Relaxed structures: InSb/InAs0.4375Sb0.5625 on InAs0.4375Sb0.5625(001)

Each layer is strained to the substrate's lattice, and an alloy is one quasirandom cell.

Bulk InSb, strained in its (001) plane (InSb), relaxed in r2SCAN+rVV10:
{"group": "I-4m2", "cell": {"a": 4.479, "c": 6.735}, "sites": [["In", "2a", 0, 0, 0], ["Sb", "2d", 0, 0.5, 0.75]]}

A superlattice of the two layers (9 As, 48 In and 39 Sb atoms), relaxed in r2SCAN:
96
Lattice="8.9576 0 0 0 8.9576 0 0 0 39.187" pbc="T T T"
In 8.953 0.075 0.837
In 0.025 4.396 0.792
In 4.486 0.005 0.914
In 4.453 4.473 0.866
Sb 2.22 0.014 2.541
Sb 6.741 0.015 2.549
Sb 2.218 4.462 2.535
Sb 6.738 4.464 2.487
In 2.239 2.238 4.228
In 6.718 2.257 4.212
In 2.219 6.717 4.194
In 6.742 6.701 4.18
Sb 4.484 6.713 5.846
Sb 4.483 2.243 5.89
Sb 8.953 2.243 5.893
Sb 8.955 6.713 5.889
In 4.482 8.945 7.545
In 0 4.479 7.566
In 4.48 4.49 7.551
In 8.955 8.956 7.56
Sb 2.244 4.481 9.231
Sb 6.715 4.481 9.233
Sb 2.243 8.955 9.231
Sb 6.715 8.955 9.233
In 2.239 2.242 10.909
In 6.719 2.24 10.907
In 2.24 6.716 10.91
In 6.717 6.717 10.909
Sb 4.481 2.247 12.583
Sb 8.956 2.245 12.591
Sb 4.48 6.712 12.583
Sb 8.956 6.712 12.582
In 4.475 0.001 14.244
In 4.491 4.479 14.27
In 8.945 4.485 14.277
In 0.005 8.951 14.254
Sb 2.243 4.486 15.932
Sb 2.245 8.951 15.927
Sb 6.714 8.951 15.915
Sb 6.713 4.486 15.976
In 2.238 2.24 17.591
In 6.719 2.21 17.613
In 2.261 6.719 17.616
In 6.699 6.75 17.638
Sb 0.009 2.213 19.273
Sb 4.468 2.21 19.274
Sb 0.011 6.75 19.273
Sb 4.47 6.743 19.336
In 4.496 4.445 20.935
In 8.943 4.483 20.89
In 0.077 0.001 20.996
In 4.393 0.03 21.034
Sb 2.222 4.463 22.547
As 2.218 0.031 22.56
Sb 6.732 0.022 22.614
Sb 6.739 4.454 22.611
In 2.232 6.816 24.073
In 2.167 2.159 24.159
In 6.821 2.235 24.332
In 6.716 6.718 24.251
As 0.075 2.223 25.794
Sb 4.433 2.226 25.827
Sb 0.06 6.728 25.828
Sb 4.41 6.732 25.83
In 0.102 0.109 27.388
In 0.112 4.364 27.369
In 4.366 0.003 27.512
In 4.353 4.475 27.488
As 2.194 0.032 29.01
Sb 6.75 0.034 28.985
As 2.193 4.445 29.008
Sb 6.748 4.446 28.987
In 2.147 6.717 30.422
In 2.224 2.239 30.517
In 6.838 6.731 30.601
In 6.718 2.227 30.698
As 0.049 2.226 32.062
As 4.419 2.216 32.052
As 0.071 6.739 32.068
Sb 4.437 6.73 32.073
In 0.038 4.478 33.48
In 0.102 0.011 33.558
In 4.449 4.357 33.588
In 4.36 0.11 33.661
Sb 6.745 0.042 35.16
As 2.195 0.053 35.197
Sb 2.205 4.447 35.228
Sb 6.758 4.433 35.164
In 2.235 6.833 36.703
In 2.125 2.146 36.839
In 6.712 6.719 36.765
In 6.85 2.232 36.9
Sb 4.471 2.217 38.405
Sb 0.014 6.737 38.405
Sb 4.457 6.741 38.41
As 0.024 2.215 38.463
